Relaxed structures: Pnma BaCu2S2(001) on R-3c AlF3(0001)

2 cells of BaCu2S2(001) on 4 of AlF3(0001), with [010] along [1-100]; the film is strained by +4.4% and +3.7% in the plane and −2.6% along its normal. The learned potential PET-MAD placed the film on the substrate, for up to three pairs of terminations. DFT then relaxed up to 6 Å on each side of the interface, with the rest of the substrate held and the rest of the film rigid, and the same atoms of each slab alone.

The interface (36 Al, 20 Ba, 40 Cu, 108 F and 40 S atoms), relaxed in r2SCAN+rVV10:
244
Lattice="-7.1927 -4.1527 0 4.7951 -8.3054 0 0 0 57.6" pbc="T T F"
F -2.363 -6.903 6.529
F -4.76 -2.751 6.529
F 2.723 -6.011 6.738
F 0.325 -1.858 6.738
F 1.335 -8.228 7.126
F -1.063 -4.075 7.126
Al 2.224 -7.052 7.913
Al -0.174 -2.899 7.913
Al 0.018 -11.043 8.139
Al -2.379 -6.89 8.139
F -1.505 -10.809 8.942
F -1.936 -8.37 8.93
F -3.902 -6.656 8.942
F -4.333 -4.217 8.93
F 0.884 -6.622 9.025
F -1.514 -2.469 9.025
F 0.938 -9.942 9.087
F 2.954 -8.279 9.054
F 3.282 -5.855 9.114
F -1.46 -5.789 9.087
F 0.556 -4.127 9.054
F 0.885 -1.702 9.114
Al -2.476 -9.719 10.067
Al 2.438 -9.647 10.092
Al -4.873 -5.567 10.067
Al 0.04 -5.494 10.092
F -2.875 -11.082 11.146
F -0.981 -9.413 11.079
F 1.448 -8.561 11.131
F -3.338 -8.539 11.114
F -5.272 -6.929 11.146
F -0.502 -6.91 11.109
F -3.378 -5.261 11.079
F 1.463 -5.271 11.146
F -5.736 -4.387 11.114
F -0.949 -4.408 11.131
F -2.9 -2.757 11.109
F -0.934 -1.119 11.146
Al -4.787 -8.306 12.179
Al -0.01 -8.302 12.156
Al -7.184 -4.154 12.179
Al -2.408 -4.149 12.156
F -1.441 -11.346 13.21
F 0.484 -9.69 13.21
F -1.441 -8.033 13.21
F 3.354 -8.033 13.21
F -3.839 -7.194 13.21
F 0.957 -7.194 13.21
F -1.913 -5.537 13.21
F 2.882 -5.537 13.21
F -3.839 -3.88 13.21
F 0.957 -3.88 13.21
F -1.441 -3.041 13.21
F 0.484 -1.384 13.21
Al -2.398 -6.921 14.25
Al 2.398 -6.921 14.25
Al -4.795 -2.768 14.25
Al 0 -2.768 14.25
F -0.957 -9.962 15.29
F -2.882 -8.305 15.29
F 1.913 -8.305 15.29
F -0.957 -6.649 15.29
F 3.839 -6.649 15.29
F -3.354 -5.809 15.29
F 1.441 -5.809 15.29
F -5.28 -4.153 15.29
F -0.485 -4.153 15.29
F -3.354 -2.496 15.29
F 1.441 -2.496 15.29
F -0.957 -1.657 15.29
Al -2.398 -9.69 16.33
Al -4.795 -5.537 16.33
Al 0 -5.537 16.33
Al -2.398 -1.384 16.33
F -1.913 -11.074 17.37
F -3.839 -9.417 17.37
F 0.956 -9.417 17.37
F -1.441 -8.578 17.37
F 3.354 -8.578 17.37
F -4.311 -6.921 17.37
F 0.484 -6.921 17.37
F -6.236 -5.264 17.37
F -1.441 -5.264 17.37
F -3.839 -4.425 17.37
F 0.956 -4.425 17.37
F -1.913 -2.768 17.37
Al 0 -8.305 18.41
Al -2.398 -4.153 18.41
Al 2.398 -4.153 18.41
Al 0 0 18.41
F -0.485 -9.69 19.45
F -3.354 -8.033 19.45
F 1.441 -8.033 19.45
F -0.957 -7.194 19.45
F 3.839 -7.194 19.45
F -2.882 -5.537 19.45
F 1.913 -5.537 19.45
F -5.752 -3.88 19.45
F -0.957 -3.88 19.45
F -3.354 -3.041 19.45
F 1.441 -3.041 19.45
F -0.485 -1.384 19.45
Al -2.434 -6.931 20.479
Al 2.398 -6.929 20.501
Al -4.775 -2.762 20.486
Al 0.015 -2.747 20.52
F -1.457 -5.803 21.388
F -1.454 -10.853 21.476
F 0.972 -9.955 21.536
F -1.94 -8.326 21.497
F 0.929 -6.665 21.509
F -6.188 -5.77 21.535
F 0.542 -4.166 21.523
F 2.866 -8.285 21.58
F -3.805 -6.598 21.63
F 3.346 -5.822 21.598
F -4.266 -4.093 21.578
F -1.413 -2.455 21.564
Al -0.119 -5.577 22.477
Al -2.301 -9.739 22.554
Al 2.387 -9.679 22.639
Al -4.779 -5.393 22.673
F -1.128 -4.47 23.334
F -0.827 -9.399 23.452
F -0.643 -6.937 23.529
F -3.29 -8.554 23.612
F -5.393 -6.874 23.591
F 1.315 -5.392 23.616
F -2.74 -10.991 23.715
F 1.427 -8.595 23.728
F -5.846 -4.39 23.705
F -2.832 -2.749 23.686
F -0.982 -1.069 23.684
F -3.493 -5.215 23.868
Al 2.329 -4.191 24.203
Al -0.06 -8.198 24.65
Al 4.673 -8.322 24.845
Al -2.033 -3.907 24.851
F -0.443 -3.25 25.218
F -1.654 -5.466 25.597
F 3.303 -7.665 25.661
F 0.734 -7.171 25.748
F -1.142 -8.907 25.771
F 2.381 -4.125 25.84
S -6.386 -4.914 26.744
S -3.099 -3.019 26.724
Ba -3.564 -6.251 27.129
Ba 0.155 -4.542 27.421
Ba -1.07 -10.326 28.141
Ba 2.603 -8.466 28.117
S -4.184 -9.19 28.649
S -0.86 -7.175 28.577
Cu -2.813 -3.442 29.05
Cu -6.317 -5.431 29.178
S -0.604 -2.995 29.829
Cu -2.649 -7.496 29.934
S -4.069 -5.319 29.859
Cu 1.64 -5.851 30.133
S 0.955 -10.006 30.542
Cu -0.002 -7.84 30.528
S -2.561 -12.085 30.576
Cu -3.147 -9.903 30.611
Cu -5.131 -3.563 31.353
Cu -1.601 -1.523 31.392
S -2.397 -8.338 32.05
Ba -1.844 -5.003 31.973
Ba 1.709 -2.982 31.98
S 1.04 -6.445 32.091
Ba 0.402 -9.184 33.556
Ba 3.998 -7.108 33.556
S -4.856 -4.223 33.627
S -1.26 -2.147 33.627
Cu -2.829 -7.757 34.181
Cu 0.767 -5.681 34.181
Cu -2.751 -3.674 34.84
Cu 0.845 -1.597 34.84
S -1.516 -5.858 34.885
S 2.08 -3.781 34.885
S -1.819 -9.468 35.702
S 1.778 -7.392 35.702
Cu -5.374 -3.337 35.741
Cu -1.778 -1.261 35.741
Cu -0.505 -7.568 36.407
Cu 3.091 -5.491 36.407
Ba -3.737 -6.138 37.032
Ba -0.14 -4.061 37.032
S -3.272 -2.799 36.96
S 0.325 -0.722 36.96
Ba -1.342 -10.295 38.578
Ba 2.254 -8.219 38.578
S -0.877 -6.949 38.651
S 2.719 -4.873 38.651
Cu -2.903 -3.416 39.205
Cu 0.693 -1.34 39.205
Cu -2.981 -7.494 39.866
Cu 0.615 -5.418 39.866
S -4.216 -5.316 39.909
S -0.62 -3.239 39.909
S 0.881 -10.011 40.725
S 4.477 -7.935 40.725
Cu -0.354 -7.828 40.765
Cu 3.242 -5.752 40.765
Cu -5.23 -3.606 41.432
Cu -1.634 -1.53 41.432
S -2.457 -8.373 41.983
S 1.139 -6.297 41.983
Ba -1.996 -5.034 42.055
Ba 1.6 -2.957 42.055
Ba 0.402 -9.184 43.602
Ba 3.998 -7.108 43.602
S -4.856 -4.223 43.673
S -1.26 -2.147 43.673
Cu -2.829 -7.757 44.228
Cu 0.767 -5.681 44.228
S -1.516 -5.858 44.932
S 2.08 -3.781 44.932
Cu -2.751 -3.674 44.887
Cu 0.845 -1.597 44.887
S -1.819 -9.468 45.749
S 1.778 -7.392 45.749
Cu -5.374 -3.337 45.788
Cu -1.778 -1.261 45.788
Cu -0.505 -7.568 46.454
Cu 3.091 -5.491 46.454
S -3.271 -2.816 46.945
S 0.325 -0.74 46.945
Ba -3.811 -6.019 47.087
Ba -0.215 -3.942 47.087
Ba -1.196 -10.52 48.537
Ba 2.401 -8.444 48.537
S -0.845 -7.051 48.783
S 2.752 -4.975 48.783
Cu -2.944 -7.588 49.639
Cu 0.652 -5.511 49.639
S -4.062 -5.588 50.175
Cu -2.684 -3.821 50.214
S -0.466 -3.512 50.175
Cu 0.912 -1.745 50.214
Cu -0.105 -8.253 50.417
Cu 3.492 -6.176 50.417
S 0.908 -10.022 51.138
S 4.505 -7.945 51.138
Cu -5.135 -3.718 51.083
Cu -1.539 -1.641 51.083

The strained slab of Pnma BaCu2S2(001) alone (20 Ba, 40 Cu and 40 S atoms), relaxed in r2SCAN+rVV10:
100
Lattice="-7.1927 -4.1527 0 4.7951 -8.3054 0 0 0 38.4" pbc="T T F"
S -3.143 -3.162 7.13
S 0.466 -1.085 7.13
Ba -3.835 -6.13 7.244
Ba -0.213 -4.137 7.498
Ba -1.17 -10.606 8.318
Ba 2.487 -8.663 8.42
S -0.963 -7.285 8.449
S 2.736 -5.224 8.498
Cu -3.019 -3.53 9.383
Cu 0.764 -1.365 9.378
Cu -2.642 -7.472 10.012
Cu 1.357 -5.867 10.087
S -4.157 -5.496 10.073
S -0.726 -3.139 10.146
Cu -0.183 -7.859 10.543
Cu -3.428 -9.86 10.558
S 0.796 -10.039 10.744
S 4.496 -7.938 10.746
Cu -5.29 -3.573 11.518
Cu -1.728 -1.547 11.548
S -2.539 -8.426 12.108
S 0.922 -6.461 12.136
Ba 1.603 -3.088 12.127
Ba -1.99 -5.071 12.166
Ba 0.268 -9.217 13.682
Ba 3.865 -7.141 13.682
S -4.99 -4.256 13.754
S -1.394 -2.179 13.754
Cu -2.963 -7.79 14.308
Cu 0.633 -5.714 14.308
S -1.65 -5.891 15.012
S 1.946 -3.814 15.012
Cu -2.885 -3.707 14.967
Cu 0.711 -1.63 14.967
S -1.953 -9.501 15.829
S 1.644 -7.424 15.829
Cu -5.508 -3.37 15.868
Cu -1.912 -1.293 15.868
Cu -0.639 -7.601 16.535
Cu 2.957 -5.524 16.535
S -3.406 -2.831 17.087
S 0.191 -0.755 17.087
Ba -3.871 -6.17 17.159
Ba -0.274 -4.094 17.159
Ba -1.476 -10.328 18.705
Ba 2.12 -8.251 18.705
S -1.011 -6.982 18.777
S 2.585 -4.906 18.777
Cu -3.037 -3.449 19.332
Cu 0.559 -1.373 19.332
Cu -3.115 -7.527 19.993
Cu 0.481 -5.451 19.993
S -4.35 -5.349 20.036
S -0.754 -3.272 20.036
S 0.747 -10.044 20.852
S 4.343 -7.968 20.852
Cu -0.488 -7.861 20.892
Cu 3.108 -5.785 20.892
Cu -5.364 -3.639 21.558
Cu -1.768 -1.562 21.558
S -2.591 -8.406 22.11
S 1.005 -6.329 22.11
Ba -2.13 -5.067 22.182
Ba 1.466 -2.99 22.182
Ba 0.268 -9.217 23.729
Ba 3.865 -7.141 23.729
S -4.99 -4.256 23.8
S -1.394 -2.179 23.8
Cu -2.963 -7.79 24.355
Cu 0.633 -5.714 24.355
Cu -2.885 -3.707 25.014
Cu 0.711 -1.63 25.014
S -1.65 -5.891 25.059
S 1.946 -3.814 25.059
S -1.953 -9.501 25.876
S 1.644 -7.424 25.876
Cu -5.508 -3.37 25.915
Cu -1.912 -1.293 25.915
Cu -0.639 -7.601 26.581
Cu 2.957 -5.524 26.581
S -3.405 -2.849 27.072
S 0.191 -0.773 27.072
Ba -3.945 -6.052 27.214
Ba -0.349 -3.975 27.214
Ba -1.33 -10.553 28.664
Ba 2.267 -8.477 28.664
S -0.979 -7.084 28.91
S 2.618 -5.008 28.91
Cu -3.078 -7.621 29.766
Cu 0.519 -5.544 29.766
S -4.196 -5.621 30.302
Cu -2.818 -3.854 30.341
S -0.6 -3.545 30.302
Cu 0.778 -1.778 30.341
Cu -0.239 -8.286 30.544
Cu 3.358 -6.209 30.544
Cu -5.269 -3.751 31.21
Cu -1.673 -1.674 31.21
S 0.774 -10.055 31.265
S 4.371 -7.978 31.265

The interface (36 Al, 20 Ba, 40 Cu, 108 F and 40 S atoms), relaxed in r2SCAN+rVV10:
244
Lattice="-7.1927 -4.1527 0 4.7951 -8.3054 0 0 0 57.6" pbc="T T F"
F -2.363 -6.903 6.92
F -4.76 -2.751 6.92
F 2.723 -6.011 7.129
F 0.325 -1.858 7.129
F 1.335 -8.228 7.518
F -1.063 -4.075 7.518
Al 2.224 -7.052 8.305
Al -0.174 -2.899 8.305
Al 0.018 -11.043 8.53
Al -2.379 -6.89 8.53
F -1.505 -10.809 9.333
F -1.936 -8.37 9.321
F -3.902 -6.656 9.333
F -4.333 -4.217 9.321
F 2.954 -8.279 9.446
F 0.884 -6.622 9.416
F 0.556 -4.127 9.446
F -1.514 -2.469 9.416
F 0.938 -9.942 9.479
F 3.282 -5.855 9.505
F -1.46 -5.789 9.479
F 0.885 -1.702 9.505
Al -2.476 -9.719 10.459
Al 2.438 -9.647 10.484
Al -4.873 -5.567 10.459
Al 0.04 -5.494 10.484
F -2.875 -11.082 11.537
F -0.981 -9.413 11.47
F 1.448 -8.561 11.523
F -3.338 -8.539 11.505
F -5.272 -6.929 11.537
F -0.502 -6.91 11.501
F -3.378 -5.261 11.47
F 1.463 -5.271 11.537
F -5.736 -4.387 11.505
F -0.949 -4.408 11.523
F -2.9 -2.757 11.501
F -0.934 -1.119 11.537
Al -0.01 -8.302 12.548
Al -2.408 -4.149 12.548
Al -4.787 -8.306 12.571
Al -7.184 -4.154 12.571
F -1.441 -11.346 13.602
F 0.484 -9.69 13.602
F -1.441 -8.033 13.602
F 3.354 -8.033 13.602
F -3.839 -7.194 13.602
F 0.957 -7.194 13.602
F -1.913 -5.537 13.602
F 2.882 -5.537 13.602
F -3.839 -3.88 13.602
F 0.957 -3.88 13.602
F -1.441 -3.041 13.602
F 0.484 -1.384 13.602
Al -2.398 -6.921 14.642
Al 2.398 -6.921 14.642
Al -4.795 -2.768 14.642
Al 0 -2.768 14.642
F -0.957 -9.962 15.682
F -2.882 -8.305 15.682
F 1.913 -8.305 15.682
F -0.957 -6.649 15.682
F 3.839 -6.649 15.682
F -3.354 -5.809 15.682
F 1.441 -5.809 15.682
F -5.28 -4.153 15.682
F -0.485 -4.153 15.682
F -3.354 -2.496 15.682
F 1.441 -2.496 15.682
F -0.957 -1.657 15.682
Al -2.398 -9.69 16.722
Al -4.795 -5.537 16.722
Al 0 -5.537 16.722
Al -2.398 -1.384 16.722
F -1.913 -11.074 17.762
F -3.839 -9.417 17.762
F 0.956 -9.417 17.762
F -1.441 -8.578 17.762
F 3.354 -8.578 17.762
F -4.311 -6.921 17.762
F 0.484 -6.921 17.762
F -6.236 -5.264 17.762
F -1.441 -5.264 17.762
F -3.839 -4.425 17.762
F 0.956 -4.425 17.762
F -1.913 -2.768 17.762
Al 0 -8.305 18.802
Al -2.398 -4.153 18.802
Al 2.398 -4.153 18.802
Al 0 0 18.802
F -0.485 -9.69 19.842
F -3.354 -8.033 19.842
F 1.441 -8.033 19.842
F -0.957 -7.194 19.842
F 3.839 -7.194 19.842
F -2.882 -5.537 19.842
F 1.913 -5.537 19.842
F -5.752 -3.88 19.842
F -0.957 -3.88 19.842
F -3.354 -3.041 19.842
F 1.441 -3.041 19.842
F -0.485 -1.384 19.842
Al -2.433 -6.935 20.865
Al 2.405 -6.934 20.892
Al -4.763 -2.757 20.882
Al 0.006 -2.733 20.911
F -1.435 -5.782 21.708
F -1.425 -10.829 21.869
F -3.839 -9.948 21.93
F -1.916 -8.324 21.892
F 0.938 -6.646 21.876
F -6.184 -5.769 21.949
F 0.549 -4.133 21.912
F 0.978 -9.972 21.99
F 2.83 -8.282 22.02
F -3.791 -6.584 22.049
F -4.271 -4.108 21.977
F -1.394 -2.416 22.014
Al -0.116 -5.556 22.806
Al -2.316 -9.742 22.933
Al 2.373 -9.671 23.119
Al -4.787 -5.394 23.073
F -1.197 -4.496 23.64
F -0.667 -6.943 23.775
F -2.811 -11.082 23.929
F -0.912 -9.425 23.982
F -3.313 -8.566 23.958
F -5.348 -6.861 24.045
F 1.284 -5.369 23.969
F -5.822 -4.358 24.119
F 1.353 -8.604 24.18
F -2.812 -2.74 24.217
F -1.04 -1.023 24.223
F -3.513 -5.147 24.29
Al 2.33 -4.221 24.596
Al -0.168 -8.072 25.028
Al -2.071 -4.114 25.201
Al 4.736 -8.264 25.268
F -0.454 -3.492 25.561
F -1.671 -5.698 25.871
F 0.728 -6.995 26.005
F -1.455 -8.32 26.115
F 3.776 -7.209 26.184
F 2.47 -4.335 26.231
S -6.421 -5.365 27.031
S -2.826 -3.45 27.403
Ba -3.347 -6.681 27.637
Ba 0.248 -4.833 27.661
Cu -5.072 -3.662 27.714
Cu -1.385 -1.6 27.814
Cu 3.534 -6.437 28.459
Cu -0.095 -8.457 28.572
S -1.407 -10.287 28.722
S 2.164 -8.233 28.726
S -1.069 -6.655 29.624
S 2.598 -4.576 29.583
Cu -2.275 -4.5 29.761
Cu 1.36 -2.539 29.995
Cu -2.271 -8.682 30.329
Cu 1.383 -6.66 30.342
S -4.327 -5.128 30.805
S -0.734 -3.05 30.812
Ba 0.975 -10.221 30.88
Ba 4.579 -8.132 30.866
Ba -1.415 -6.019 32.479
Ba 2.181 -3.943 32.479
S -1.878 -9.363 32.55
S 1.718 -7.287 32.55
Cu -4.647 -4.592 33.105
Cu -1.05 -2.516 33.105
Cu 0.227 -8.814 33.764
Cu 3.823 -6.738 33.764
S -3.333 -2.693 33.809
S 0.263 -0.616 33.809
S -3.636 -6.303 34.626
S -0.04 -4.226 34.626
Cu -2.397 -8.477 34.665
Cu 1.2 -6.401 34.665
Cu -2.322 -4.403 35.331
Cu 1.274 -2.326 35.331
S -0.294 -7.939 35.884
S 3.303 -5.863 35.884
Ba -0.759 -11.278 35.956
Ba 2.837 -9.201 35.956
Ba -3.159 -7.13 37.502
Ba 0.437 -5.053 37.502
S -2.694 -3.784 37.574
S 0.902 -1.708 37.574
Cu 0.075 -8.557 38.128
Cu 3.671 -6.48 38.128
S -1.238 -10.456 38.833
S 2.358 -8.38 38.833
Cu -4.798 -4.329 38.79
Cu -1.202 -2.253 38.79
S -0.936 -6.846 39.649
S 2.66 -4.77 39.649
Cu -2.171 -4.663 39.689
Cu 1.425 -2.587 39.689
Cu -2.252 -8.746 40.355
Cu 1.344 -6.67 40.355
S -4.274 -5.208 40.907
S -0.678 -3.131 40.907
Ba 0.982 -10.174 40.978
Ba 4.578 -8.098 40.978
Ba -1.415 -6.019 42.526
Ba 2.181 -3.943 42.526
S -1.878 -9.363 42.597
S 1.718 -7.287 42.597
Cu -4.647 -4.592 43.151
Cu -1.05 -2.516 43.151
Cu 0.227 -8.814 43.81
Cu 3.823 -6.738 43.81
S -3.333 -2.693 43.855
S 0.263 -0.616 43.855
Cu -2.397 -8.477 44.712
Cu 1.2 -6.401 44.712
S -3.636 -6.303 44.672
S -0.04 -4.226 44.672
Cu -2.322 -4.403 45.378
Cu 1.274 -2.326 45.378
S -0.294 -7.939 45.93
S 3.303 -5.863 45.93
Ba -0.759 -11.278 46.002
Ba 2.837 -9.201 46.002
Ba -3.194 -7.058 47.613
Ba 0.402 -4.981 47.613
S -2.683 -3.8 47.552
S 0.913 -1.724 47.552
Cu 0.066 -8.51 48.153
Cu 3.662 -6.434 48.153
Cu -4.692 -4.475 48.647
Cu -1.095 -2.399 48.647
S -1.163 -10.596 48.876
S 2.433 -8.52 48.876
Cu -2.135 -8.858 49.984
S -0.798 -7.032 49.958
Cu 1.461 -6.782 49.984
S 2.799 -4.956 49.958
Cu -1.907 -5.138 50.496
Cu 1.69 -3.061 50.496
Ba -3.55 -2.302 50.736
Ba 0.046 -0.225 50.736
S -4.208 -5.305 50.753
S -0.612 -3.229 50.753

The strained slab of Pnma BaCu2S2(001) alone (20 Ba, 40 Cu and 40 S atoms), relaxed in r2SCAN+rVV10:
100
Lattice="-7.1927 -4.1527 0 4.7951 -8.3054 0 0 0 38.4" pbc="T T F"
S -1.345 -9.315 7.694
S 2.252 -7.239 7.694
Ba -6.798 -4.022 7.718
Ba -3.202 -1.945 7.718
Cu -3.629 -9.511 7.941
Cu -0.033 -7.435 7.941
S -4.729 -7.601 8.473
Cu -3.376 -5.79 8.496
S -1.133 -5.524 8.473
Cu 0.22 -3.714 8.496
S -4.384 -4.05 9.548
S -0.788 -1.974 9.548
Cu -0.835 -10.198 9.78
Cu 2.761 -8.121 9.78
Cu -5.571 -6.159 10.266
Cu -1.974 -4.083 10.266
Ba -2.321 -7.624 10.817
Ba 1.276 -5.548 10.817
S -2.841 -10.877 10.881
S 0.756 -8.801 10.881
Ba -4.767 -3.389 12.438
Ba -1.171 -1.312 12.438
S -5.236 -6.736 12.509
S -1.64 -4.659 12.509
Cu -3.189 -10.258 13.064
Cu 0.408 -8.182 13.064
Cu -3.168 -6.208 13.723
Cu 0.429 -4.131 13.723
S -1.894 -8.37 13.768
S 1.702 -6.293 13.768
S -2.212 -11.989 14.585
S 1.384 -9.913 14.585
Cu -5.744 -5.844 14.624
Cu -2.148 -3.768 14.624
Cu -0.918 -10.1 15.29
Cu 2.678 -8.024 15.29
S -3.665 -5.32 15.843
S -0.069 -3.243 15.843
Ba -4.138 -8.663 15.915
Ba -0.541 -6.586 15.915
S -1.268 -9.469 17.533
S 2.328 -7.392 17.533
Ba -6.53 -4.51 17.461
Ba -2.933 -2.433 17.461
Cu -3.315 -5.947 18.087
Cu 0.282 -3.871 18.087
Cu -3.34 -9.995 18.749
Cu 0.256 -7.919 18.749
S -4.61 -7.837 18.792
S -1.013 -5.76 18.792
Cu -0.769 -10.361 19.648
Cu 2.828 -8.285 19.648
S -4.29 -4.217 19.608
S -0.694 -2.14 19.608
Cu -5.583 -6.103 20.314
Cu -1.987 -4.027 20.314
S -2.842 -10.888 20.866
S 0.755 -8.812 20.866
Ba -2.368 -7.542 20.938
Ba 1.229 -5.466 20.938
Ba -4.767 -3.389 22.485
Ba -1.171 -1.312 22.485
S -5.236 -6.736 22.556
S -1.64 -4.659 22.556
Cu -3.189 -10.258 23.11
Cu 0.408 -8.182 23.11
S -1.894 -8.37 23.815
S 1.702 -6.293 23.815
Cu -3.168 -6.208 23.769
Cu 0.429 -4.131 23.769
S -2.212 -11.989 24.631
S 1.384 -9.913 24.631
Cu -5.744 -5.844 24.671
Cu -2.148 -3.768 24.671
Cu -0.918 -10.1 25.337
Cu 2.678 -8.024 25.337
S -3.665 -5.32 25.89
S -0.069 -3.243 25.89
Ba -4.138 -8.663 25.961
Ba -0.541 -6.586 25.961
S -1.26 -9.486 27.511
S 2.337 -7.41 27.511
Ba -6.575 -4.443 27.573
Ba -2.978 -2.367 27.573
Cu -3.35 -5.916 28.112
Cu 0.246 -3.84 28.112
Cu -3.267 -10.161 28.606
Cu 0.329 -8.085 28.606
S -4.526 -7.971 28.835
S -0.929 -5.895 28.835
Cu -5.545 -6.261 29.944
S -4.199 -4.43 29.918
Cu -1.949 -4.184 29.944
S -0.602 -2.353 29.918
Cu -0.49 -10.827 30.455
Cu 3.107 -8.751 30.455
S -2.79 -10.995 30.712
S 0.806 -8.918 30.712
Ba -2.124 -7.986 30.695
Ba 1.472 -5.91 30.695
